Relaxed structures from a DFT study of an O vacancy near the interface of amorphous Al2O3 on amorphous In3GaZn2O8

They can include metastable forms and reference structures, such as a clean host or a free molecule. Learned potentials proposed many of the starting structures, and made any amorphous part.

A reaction's end (Al52Ga10H2In30O157Zn20), relaxed in r2SCAN:
271
Lattice="11 0 0 0 11 0 0 0 26.1985" pbc="T T T"
O 7.546 9.469 0.246
O 0.34 10.069 0.208
In 8.241 3.506 0.391
In 2.562 3.735 0.639
O 5.551 7.157 0.623
Zn 6.938 0.237 0.791
Zn 3.608 0.334 0.769
O 9.249 5.16 0.993
Ga 5.737 5.263 1.037
O 5.983 3.185 1.144
In 3.475 7.442 1.084
In 9.403 9.108 1.077
O 1.325 7.734 1.157
O 3.863 5.207 1.413
In 0.099 6.031 1.41
Zn 0.054 2.407 1.618
O 9.187 2.22 1.693
O 3.288 9.664 1.718
O 3.308 2.034 1.901
Zn 1.355 9.718 1.952
O 1.062 3.943 2.271
O 5.87 0.099 2.417
O 9.451 7.482 2.396
O 0.882 0.78 2.56
O 8.876 10.513 2.572
O 6.56 5.617 2.73
Zn 8.493 5.699 2.703
In 5.342 2.111 2.785
O 3.962 7.25 3.14
Zn 4.139 5.18 3.421
Ga 10.347 0.087 3.507
Ga 2.354 1.546 3.459
Zn 8.886 2.726 3.512
In 4.316 9.448 3.533
O 0.572 6.487 3.588
O 0.256 9.43 3.624
O 7.178 1.975 3.909
O 9.469 4.492 4.008
Ga 10.209 7.725 4.104
In 7.301 10.698 4.126
O 3.587 0.375 4.223
O 4.731 3.519 4.202
Zn 2.313 7.103 4.221
O 6.176 8.925 4.216
In 0.674 4.411 4.308
In 6.47 6.875 4.518
O 10.061 1.507 4.59
O 2.664 5.281 4.819
O 1.804 2.558 4.897
O 8.57 7.131 5.001
O 2.93 8.705 5.143
Zn 1.182 9.493 5.372
In 6.353 2.884 5.61
O 8.873 10.166 5.578
O 6.916 4.98 5.652
O 6.405 0.52 5.944
O 10.873 8.082 5.885
Zn 4.37 0.54 5.964
In 9.001 4.955 6.069
O 5.151 6.831 6.143
In 3.171 3.888 6.202
O 0.143 4.824 6.296
In 9.207 1.059 6.469
Zn 1.231 1.582 6.551
O 4.558 2.373 6.618
O 8.147 2.942 6.772
In 8.914 8.389 6.832
O 1.235 10.645 6.874
Zn 0.41 6.547 7.049
In 3.883 8.148 6.976
Zn 5.902 5.46 7.271
O 4.386 10.204 7.383
O 10.655 2.018 7.503
O 9.396 6.403 7.652
O 2.169 2.827 7.764
O 1.808 7.741 7.826
In 6.525 10.716 7.904
O 4.197 4.727 8.021
O 7.203 8.696 7.975
Ga 0.954 9.451 8.215
O 8.412 0.529 8.366
In 4.044 2.534 8.719
O 10.204 9.147 8.771
O 5.97 1.635 8.914
In 7.763 2.741 8.877
O 6.829 4.83 8.903
In 0.41 3.001 9.132
O 4.431 7.945 9.056
Zn 8.66 5.567 9.24
In 3.972 10.085 9.457
O 9.431 3.808 9.721
Zn 2.28 7.463 9.759
O 1.901 9.596 9.818
O 3.343 0.963 9.92
In 6.517 8.13 9.899
In 4.825 5.228 9.99
In 9.372 0.078 10.14
O 6.003 10.175 10.091
O 0.007 1.262 10.329
Ga 10.129 8.052 10.322
O 1.823 3.836 10.397
O 8.48 7.188 10.383
O 0.507 6.907 10.555
Zn 1.66 0.419 10.747
O 4.6 3.277 10.676
Zn 5.997 1.226 10.89
O 7.992 1.592 10.858
O 3.214 6.338 11.014
H 3.887 8.591 11.071
O 6.019 6.47 11.202
O 9.856 9.511 11.491
Ga 3.019 2.961 11.617
H 3.668 9.098 11.614
In 1.365 5.396 11.835
In 9.172 2.946 11.883
Zn 7.91 6.365 12.125
O 2.138 1.498 12.318
O 10.809 4.019 12.387
O 7.922 4.532 12.605
In 4.506 7.039 12.575
O 5.309 1.194 12.674
O 2.981 4.333 12.848
O 5.851 8.618 12.802
Zn 4.989 10.351 13.207
O 10.005 1.435 13.265
Ga 9.915 9.012 13.29
O 8.591 7.68 13.405
Ga 0.825 1.516 13.576
In 2.506 9.648 13.64
O 0.619 8.496 13.75
O 0.784 5.766 13.932
Al 10.898 4.29 14.109
O 3.26 7.464 14.065
Ga 5.893 2.038 14.175
O 5.651 3.893 14.24
Al 7.497 4.229 14.298
O 7.695 2.426 14.45
Zn 3.803 4.427 14.495
In 7.05 8.572 14.543
O 1.182 0.074 14.641
O 0.929 2.989 14.693
O 6.306 10.519 14.718
O 9.34 9.953 14.802
Al 0.758 7.169 14.915
O 9.398 4.539 15.005
In 9.137 1.083 15.192
O 7.235 5.732 15.348
O 10.165 7.3 15.8
O 2.918 9.372 15.787
O 5.236 1.611 15.933
Al 8.935 6.012 15.943
Al 3.549 7.65 15.897
O 5.559 7.715 15.945
O 4.007 5.79 15.976
O 1.841 6.86 16.249
Al 6.127 0.112 16.343
O 2.996 3.54 16.27
Al 9.71 8.99 16.288
Al 1.714 10.575 16.276
Al 1.181 2.66 16.437
Al 5.733 5.894 16.409
O 10.363 2.105 16.641
O 8.027 8.483 16.598
Al 2.334 5.201 16.738
O 7.823 0.418 16.807
O 2.007 1.188 16.921
Al 4.532 2.893 16.967
O 0.199 9.767 16.973
O 0.636 4.305 17.07
O 5.719 4.208 17.226
Al 9.761 3.603 17.404
O 5.441 9.881 17.408
O 8.871 5.192 17.517
Al 6.491 8.312 17.48
O 8.023 2.914 17.823
O 3.796 7.78 17.884
O 6.593 6.443 17.966
Al 7.248 4.488 18.109
Al 4.021 9.441 18.348
O 2.53 10.309 18.273
Al 7.897 1.263 18.354
O 4.177 2.072 18.465
O 2.519 5.316 18.487
Al 2.514 1.182 18.736
Al 0.781 9.656 18.703
O 1.404 2.598 18.914
Al 2.658 6.987 18.971
Al 1.074 4.391 19.118
O 6.435 0.65 19.158
O 10.16 3.522 19.199
O 1.282 8.033 19.179
O 6.789 8.591 19.238
O 10.105 9.119 19.313
O 9.287 0.937 19.395
O 0.002 5.784 19.458
O 0.705 0.226 19.623
Al 10.85 1.89 19.598
Al 7.177 6.863 19.688
O 7.469 4.777 19.867
Al 10.623 7.47 19.929
Al 5.044 1.592 19.974
Al 9.397 5.071 19.973
O 8.883 6.842 20.058
O 4.492 9.406 20.143
Al 6.343 10.043 20.279
Al 9.456 10.403 20.285
O 3.323 0.932 20.42
O 3.384 6.825 20.567
O 1.788 4.366 20.941
O 5.891 6.438 20.862
O 5.885 2.881 20.966
O 7.933 10.251 21.069
O 0.378 1.936 21.34
Al 6.107 4.684 21.309
Al 4.786 7.816 21.29
O 5.541 0.411 21.387
Al 0.899 0.219 21.511
Al 3.754 10.525 21.486
O 9.81 4.659 21.647
O 0.12 7.45 21.642
O 2.038 9.861 21.57
Al 2.91 5.541 21.669
O 10.355 10.435 21.785
O 6.129 8.822 21.972
Al 1.343 3.127 22.113
O 4.333 4.61 22.209
Al 6.477 1.72 22.292
Al 1.667 8.185 22.403
Al 0.089 5.775 22.542
O 3.593 8.304 22.59
O 8.141 2.301 22.685
Al 7.523 9.594 22.651
O 7.152 4.875 22.822
O 1.861 6.342 22.839
O 2.739 2.434 23.011
Al 8.784 4.097 22.978
O 3.955 10.935 23.301
O 0.621 4.078 23.358
O 0.991 0.442 23.464
Al 4.118 3.425 23.51
O 8.927 8.898 23.487
Al 10.393 9.993 23.465
O 7.01 0.096 23.575
O 5.562 2.409 23.682
O 9.794 5.891 23.792
Al 2.63 0.884 23.895
O 0.705 8.823 23.874
O 4.959 6.436 24.097
Al 6.509 5.763 24.233
Al 4.104 7.911 24.21
Al 8.499 1.486 24.25
Al 5.387 10.8 24.346
Al 9.203 7.377 24.433
O 9.795 0.319 24.591
O 9.31 3.359 24.599
O 5.349 9.098 24.822
O 7.511 7.106 24.855
Al 0.032 3.867 24.979
O 3.984 3.394 25.294
O 2.78 8.05 25.345
Al 0.508 0.614 25.362
O 2.329 0.636 25.573
O 7.43 1.78 25.649
Al 5.66 2.589 25.585
O 6.562 4.596 25.565
Al 0.989 8.412 25.628
O 5.164 0.765 25.823
O 10.232 7.768 25.807
Al 6.513 8.211 25.831
O 0.433 2.341 25.859
O 1.005 4.96 25.978

A reaction's end (Al52Ga10H2In30O157Zn20), relaxed in r2SCAN:
271
Lattice="11 0 0 0 11 0 0 0 26.1985" pbc="T T T"
O 7.546 9.472 0.245
O 0.339 10.072 0.194
In 8.234 3.507 0.401
O 5.536 7.157 0.619
In 2.558 3.715 0.656
Zn 6.951 0.245 0.793
Zn 3.614 0.323 0.769
O 9.25 5.163 0.97
Ga 5.729 5.264 1.043
O 5.981 3.178 1.149
In 3.457 7.434 1.085
O 1.313 7.734 1.142
In 9.407 9.106 1.078
O 3.858 5.194 1.421
In 0.105 6.018 1.401
Zn 0.044 2.349 1.635
O 9.17 2.209 1.691
O 3.287 9.655 1.718
O 3.311 2.006 1.92
Zn 1.35 9.729 1.942
O 1.05 3.907 2.255
O 5.872 0.091 2.412
O 9.467 7.463 2.375
O 0.875 0.744 2.593
O 8.881 10.506 2.572
O 6.562 5.614 2.725
Zn 8.496 5.689 2.69
In 5.345 2.1 2.793
O 3.951 7.239 3.135
Zn 4.146 5.171 3.43
Ga 2.363 1.495 3.477
Zn 8.882 2.703 3.517
In 4.32 9.421 3.533
Ga 10.328 0.036 3.58
O 0.6 6.459 3.568
O 0.265 9.391 3.609
O 7.175 1.944 3.928
O 9.472 4.477 3.983
Ga 10.238 7.69 4.076
In 7.295 10.679 4.124
O 4.74 3.509 4.214
O 6.187 8.9 4.2
O 3.598 0.335 4.259
In 0.682 4.38 4.288
Zn 2.333 7.077 4.258
In 6.482 6.856 4.531
O 10.081 1.519 4.596
O 2.666 5.246 4.819
O 1.816 2.538 4.894
O 8.594 7.105 4.974
O 2.966 8.684 5.171
Zn 1.216 9.461 5.342
O 8.954 10.171 5.496
In 6.342 2.848 5.626
O 6.928 4.954 5.645
O 10.909 8.04 5.856
Zn 4.373 0.441 6.026
O 6.417 0.459 5.975
In 9.013 4.939 6.046
O 5.122 6.78 6.116
In 3.181 3.841 6.191
O 0.15 4.789 6.27
In 9.214 1.037 6.469
Zn 1.202 1.576 6.53
O 4.546 2.302 6.607
O 8.151 2.918 6.751
In 8.976 8.377 6.777
O 1.166 10.639 6.817
Zn 0.442 6.502 7.031
In 3.92 8.133 7.018
Zn 5.906 5.434 7.26
O 10.639 2.035 7.502
O 4.386 10.172 7.529
O 9.43 6.38 7.633
O 2.167 2.775 7.772
O 1.817 7.697 7.804
O 7.226 8.667 7.809
O 4.219 4.644 8.011
In 6.533 10.703 7.961
Ga 0.973 9.438 8.166
O 8.432 0.534 8.382
In 4.026 2.466 8.709
In 7.804 2.748 8.847
O 10.223 9.127 8.76
O 5.992 1.674 8.919
O 6.861 4.846 8.893
O 4.545 7.763 9.031
In 0.428 2.936 9.152
Zn 8.718 5.538 9.224
O 9.464 3.783 9.738
In 6.626 8.014 9.71
O 1.956 9.546 9.717
In 4.085 9.952 9.695
Zn 2.219 7.486 9.759
O 3.443 0.908 10.009
In 4.788 5.288 9.952
O 6.206 10.052 10.056
In 9.34 0.097 10.19
O 0.061 1.175 10.329
Ga 10.125 8.062 10.315
O 1.806 3.849 10.395
O 8.513 7.141 10.376
O 0.489 6.925 10.621
O 4.6 3.304 10.688
Zn 1.723 0.335 10.81
O 7.965 1.645 10.888
Zn 5.909 1.667 10.898
O 3.168 6.357 10.986
O 6.009 6.51 11.166
H 4.005 9.164 11.441
O 9.784 9.489 11.517
Ga 2.984 2.987 11.606
In 9.166 2.987 11.895
In 1.355 5.413 11.864
H 2.021 10.017 12.043
Zn 7.825 6.393 12.13
In 4.463 7.499 12.235
O 2.171 1.533 12.352
O 10.801 4.046 12.424
O 7.904 4.545 12.625
O 5.359 1.22 12.687
O 2.926 4.332 12.846
O 6.143 8.637 12.786
Zn 5.78 10.433 12.83
O 10.005 1.438 13.271
Ga 9.837 8.963 13.302
O 8.62 7.565 13.503
Ga 0.832 1.517 13.572
In 2.274 9.5 13.673
O 0.491 8.39 13.844
O 0.819 5.721 14.035
O 3.392 7.672 13.955
Ga 5.892 2.042 14.241
Al 10.894 4.269 14.152
O 5.649 3.879 14.262
Al 7.488 4.232 14.311
Zn 3.835 4.507 14.42
O 7.697 2.428 14.481
O 1.197 0.071 14.644
In 7.098 8.52 14.642
O 0.907 2.958 14.722
O 6.425 10.537 14.723
O 9.336 9.93 14.827
O 9.386 4.527 15.049
Al 0.644 7.104 15.02
In 9.147 1.078 15.204
O 7.217 5.73 15.375
O 2.968 9.446 15.711
Al 3.588 7.708 15.833
O 4.007 5.838 15.894
O 10.125 7.277 15.943
O 5.235 1.597 15.965
Al 8.903 5.99 15.986
O 5.568 7.734 15.964
O 1.883 6.93 16.22
Al 6.162 0.109 16.348
O 2.994 3.576 16.269
Al 9.706 9.007 16.343
Al 1.751 10.609 16.291
Al 5.715 5.906 16.42
Al 1.185 2.691 16.468
O 10.361 2.107 16.675
Al 2.344 5.239 16.698
O 8.018 8.516 16.662
O 7.85 0.421 16.835
O 2.03 1.22 16.916
Al 4.506 2.902 16.97
O 0.224 9.782 16.965
O 0.626 4.351 17.05
O 5.684 4.229 17.237
Al 9.732 3.604 17.406
O 5.45 9.895 17.409
Al 6.475 8.319 17.52
O 8.839 5.188 17.558
O 7.991 2.918 17.836
O 3.805 7.814 17.863
O 6.569 6.455 17.983
Al 7.214 4.487 18.132
O 2.54 10.319 18.23
Al 7.895 1.27 18.376
Al 4.034 9.465 18.359
O 4.171 2.09 18.476
O 2.52 5.353 18.451
Al 2.506 1.2 18.74
Al 0.789 9.676 18.697
O 1.398 2.63 18.875
Al 2.668 7.015 18.953
Al 1.076 4.423 19.09
O 6.431 0.655 19.168
O 10.152 3.535 19.19
O 1.286 8.052 19.169
O 6.771 8.595 19.268
O 10.107 9.143 19.297
O 9.294 0.948 19.407
O 10.999 5.804 19.441
O 0.738 0.257 19.598
Al 10.853 1.91 19.584
Al 7.169 6.864 19.707
O 7.454 4.795 19.881
Al 10.621 7.487 19.919
Al 5.04 1.607 19.983
Al 9.394 5.088 19.955
O 8.88 6.859 20.046
O 4.481 9.424 20.147
Al 6.334 10.055 20.301
Al 9.446 10.41 20.289
O 3.313 0.944 20.421
O 3.386 6.838 20.552
O 1.79 4.378 20.919
O 5.886 6.449 20.884
O 5.883 2.89 20.972
O 7.93 10.262 21.078
O 0.389 1.952 21.321
Al 6.098 4.692 21.326
Al 4.78 7.827 21.295
O 5.53 0.426 21.392
Al 0.91 0.238 21.505
Al 3.749 10.541 21.492
O 9.808 4.675 21.629
O 0.113 7.468 21.631
O 2.038 9.87 21.558
Al 2.907 5.554 21.654
O 10.367 10.446 21.771
O 6.116 8.845 21.973
Al 1.343 3.147 22.103
O 4.324 4.621 22.206
Al 6.477 1.728 22.306
Al 1.662 8.197 22.397
Al 0.077 5.79 22.53
O 3.585 8.307 22.591
O 8.141 2.319 22.683
Al 7.511 9.608 22.66
O 7.148 4.886 22.83
O 1.85 6.35 22.821
O 2.736 2.456 23.009
Al 8.792 4.13 22.98
O 3.949 10.946 23.303
O 0.607 4.089 23.351
O 1 0.46 23.452
Al 4.113 3.445 23.519
O 8.921 8.907 23.477
Al 10.387 10 23.453
O 6.992 0.109 23.568
O 5.557 2.429 23.685
O 9.765 5.899 23.767
Al 2.633 0.907 23.898
O 0.703 8.837 23.863
O 4.949 6.435 24.092
Al 6.501 5.768 24.243
Al 4.098 7.912 24.212
Al 8.523 1.528 24.253
Al 5.38 10.803 24.349
Al 9.188 7.385 24.427
O 9.798 0.331 24.573
O 9.315 3.364 24.596
O 5.344 9.1 24.821
O 7.499 7.116 24.855
Al 0.041 3.856 24.983
O 3.976 3.392 25.302
O 2.771 8.05 25.339
Al 0.511 0.612 25.353
O 2.332 0.644 25.573
O 7.432 1.788 25.641
Al 5.657 2.591 25.588
O 6.553 4.599 25.572
Al 0.982 8.416 25.619
O 5.165 0.769 25.823
O 10.226 7.777 25.788
Al 6.504 8.218 25.84
O 0.426 2.331 25.864
O 1.014 4.953 25.971

A reaction's end (Al52Ga10H2In30O157Zn20), relaxed in r2SCAN:
271
Lattice="11 0 0 0 11 0 0 0 26.1985" pbc="T T T"
O 7.541 9.464 0.24
O 0.363 10.134 0.198
In 8.291 3.517 0.305
In 2.53 3.773 0.586
O 5.58 7.124 0.596
Zn 6.918 0.217 0.845
Zn 3.565 0.39 0.772
Ga 5.732 5.234 1.04
O 9.255 5.199 0.967
O 5.952 3.185 1.143
In 3.508 7.472 1.091
In 9.405 9.172 1.096
O 1.359 7.787 1.184
O 3.848 5.231 1.393
In 0.1 6.09 1.41
Zn 0.032 2.515 1.566
O 9.17 2.276 1.691
O 3.278 9.716 1.718
O 3.276 2.095 1.887
Zn 1.342 9.767 1.955
O 1.034 4.032 2.266
O 9.399 7.539 2.412
O 5.833 0.13 2.453
O 0.846 0.863 2.524
O 8.82 10.589 2.552
O 6.526 5.634 2.745
Zn 8.451 5.754 2.651
In 5.298 2.149 2.798
O 3.971 7.299 3.151
Ga 2.307 1.621 3.437
Zn 4.093 5.22 3.385
Ga 10.312 0.186 3.454
Zn 8.838 2.801 3.496
In 4.291 9.524 3.544
O 0.533 6.571 3.601
O 0.202 9.514 3.606
O 7.138 2.034 3.911
O 9.416 4.568 3.993
Ga 10.151 7.788 4.113
O 3.55 0.46 4.215
O 4.683 3.577 4.2
Zn 2.288 7.184 4.207
O 6.136 8.98 4.248
In 7.26 10.756 4.153
In 0.616 4.486 4.302
In 6.386 6.921 4.531
O 10.012 1.57 4.577
O 2.622 5.36 4.782
O 1.753 2.632 4.871
O 8.502 7.188 5.017
O 2.899 8.775 5.146
Zn 1.136 9.556 5.353
In 6.32 2.946 5.613
O 8.809 10.228 5.592
O 6.829 5.051 5.687
O 10.807 8.17 5.885
Zn 4.312 0.619 5.969
O 6.351 0.608 5.96
In 8.934 5.071 6.04
In 3.151 3.968 6.132
O 5.119 6.943 6.227
O 0.07 4.907 6.29
In 9.166 1.122 6.454
Zn 1.215 1.644 6.529
O 4.508 2.463 6.607
O 8.147 3.028 6.74
In 8.831 8.465 6.837
O 1.24 10.702 6.856
Zn 0.352 6.631 7.045
In 3.828 8.262 7.028
Zn 5.851 5.54 7.33
O 4.327 10.313 7.41
O 10.648 1.951 7.546
O 2.088 2.999 7.677
O 9.341 6.502 7.651
O 1.743 7.828 7.838
In 6.445 10.835 7.942
O 7.145 8.809 8.012
O 4.156 4.824 8.094
Ga 0.901 9.539 8.211
O 8.342 0.637 8.36
In 3.955 2.694 8.681
In 7.762 2.841 8.839
O 10.151 9.259 8.806
O 5.909 1.807 8.891
O 6.8 4.892 8.945
In 0.362 3.123 9.06
Zn 8.613 5.671 9.243
O 4.297 8.139 9.179
In 3.894 10.248 9.502
O 3.112 1.129 9.734
O 9.428 3.922 9.671
Zn 2.234 7.564 9.777
O 1.813 9.719 9.842
In 6.483 8.274 9.948
In 9.28 0.128 10.127
In 4.799 5.288 10.087
O 5.942 10.318 10.094
O 1.795 3.886 10.349
Ga 10.09 8.124 10.343
O 10.808 1.457 10.397
O 8.436 7.276 10.391
Zn 1.462 0.554 10.614
O 0.466 6.98 10.585
O 4.554 3.3 10.733
Zn 5.941 1.741 10.887
O 7.939 1.704 10.851
O 3.146 6.381 11.004
O 5.917 6.63 11.202
O 9.803 9.578 11.525
Ga 2.899 2.978 11.601
H 3.889 0.296 11.683
In 9.262 2.949 11.824
In 1.346 5.434 11.845
H 3.859 10.554 11.809
Zn 7.796 6.388 12.082
In 4.263 7.737 12.243
O 2.086 1.444 12.25
O 10.884 3.966 12.409
O 7.971 4.552 12.56
O 6.092 8.78 12.572
O 5.439 1.37 12.716
O 2.846 4.25 12.886
Zn 5.866 10.582 12.879
O 10.004 1.421 13.306
Ga 9.845 9.002 13.309
O 8.564 7.636 13.426
In 2.369 9.402 13.462
Ga 0.838 1.464 13.592
O 0.521 8.369 13.782
O 0.789 5.727 13.958
Al 10.96 4.219 14.138
Zn 4.026 5.043 14.109
O 3.789 6.995 14.07
O 5.703 4.065 14.229
Ga 5.855 2.241 14.26
Al 7.589 4.282 14.27
O 7.683 2.483 14.52
O 1.349 10.944 14.487
In 6.988 8.395 14.563
O 6.413 10.398 14.732
O 0.911 2.881 14.765
O 9.405 9.964 14.832
O 9.433 4.524 14.987
Al 0.68 7.083 14.989
In 9.121 1.101 15.223
O 7.297 5.735 15.39
O 2.956 9.193 15.561
O 5.234 1.577 15.909
O 10.153 7.246 15.897
Al 3.642 7.509 15.869
Al 8.974 5.931 16.008
O 5.605 7.636 15.998
O 4.062 5.676 16.146
O 1.909 6.771 16.176
Al 1.804 10.438 16.169
Al 6.146 0.068 16.309
Al 9.714 8.969 16.297
O 2.935 3.433 16.42
Al 1.228 2.596 16.531
Al 5.787 5.791 16.461
O 8.039 8.487 16.618
O 10.372 2.025 16.722
Al 2.396 5.112 16.736
O 7.816 0.403 16.817
O 2.003 1.041 16.856
O 0.274 9.671 16.909
Al 4.507 2.848 16.974
O 0.591 4.271 17.102
O 5.777 4.098 17.263
O 5.468 9.843 17.395
Al 9.799 3.536 17.469
Al 6.53 8.27 17.5
O 8.887 5.106 17.563
O 8.069 2.839 17.913
O 3.827 7.737 17.876
O 6.632 6.376 18.005
Al 7.281 4.394 18.166
O 2.587 10.192 18.191
Al 7.917 1.183 18.387
O 4.197 1.935 18.437
Al 4.088 9.375 18.375
O 2.504 5.281 18.492
Al 0.821 9.583 18.642
Al 2.517 1.06 18.682
O 1.419 2.521 18.803
Al 2.691 6.941 18.957
Al 1.076 4.337 19.097
O 6.47 0.564 19.215
O 1.302 7.969 19.167
O 10.2 3.463 19.271
O 6.814 8.543 19.256
O 10.136 9.068 19.28
O 9.328 0.843 19.402
O 0.012 5.724 19.514
O 0.792 0.164 19.556
Al 10.888 1.809 19.55
Al 7.203 6.814 19.704
O 7.499 4.708 19.919
Al 10.652 7.422 19.935
Al 5.037 1.498 19.957
Al 9.416 5.027 20.034
O 8.903 6.802 20.082
O 4.527 9.343 20.164
Al 6.374 9.975 20.325
Al 9.468 10.313 20.291
O 3.332 0.829 20.404
O 3.425 6.778 20.551
O 5.866 2.82 20.936
O 1.831 4.281 20.896
O 5.917 6.384 20.871
O 7.965 10.186 21.114
O 0.433 1.872 21.288
Al 6.098 4.632 21.302
Al 4.814 7.753 21.305
O 5.541 0.341 21.428
Al 0.948 0.162 21.451
Al 3.769 10.442 21.516
Al 2.934 5.475 21.619
O 2.057 9.797 21.57
O 9.764 4.662 21.744
O 0.142 7.413 21.651
O 10.411 10.377 21.756
O 6.169 8.752 21.983
Al 1.375 3.068 22.088
O 4.351 4.556 22.189
Al 6.421 1.689 22.259
Al 1.694 8.137 22.409
Al 0.148 5.748 22.564
O 3.629 8.287 22.588
O 8.112 2.144 22.683
Al 7.565 9.493 22.684
O 7.145 4.773 22.815
O 1.927 6.305 22.797
Al 8.701 3.87 22.907
O 2.772 2.372 22.974
O 0.692 4.053 23.317
O 3.945 10.88 23.338
O 0.984 0.4 23.462
Al 4.122 3.385 23.501
O 9.005 8.862 23.5
Al 10.476 9.992 23.459
O 7.028 10.979 23.646
O 5.563 2.354 23.68
Al 2.62 0.854 23.893
O 0.75 8.787 23.886
O 10.134 5.941 24.003
O 5.016 6.412 24.049
Al 8.346 1.231 24.237
Al 6.556 5.72 24.22
Al 4.131 7.865 24.209
Al 5.373 10.746 24.386
Al 9.309 7.369 24.487
O 9.79 0.292 24.581
O 9.273 3.485 24.552
O 7.585 7.064 24.826
O 5.373 9.044 24.825
Al 10.963 4.104 24.904
O 3.994 3.396 25.276
Al 0.474 0.715 25.362
O 2.813 8.04 25.35
O 2.299 0.755 25.579
Al 5.655 2.575 25.598
O 6.57 4.568 25.561
O 7.424 1.752 25.656
Al 1.022 8.446 25.652
O 5.153 0.744 25.839
O 0.362 2.466 25.806
Al 6.561 8.166 25.814
O 10.256 7.834 25.889
O 1.038 5.051 25.97
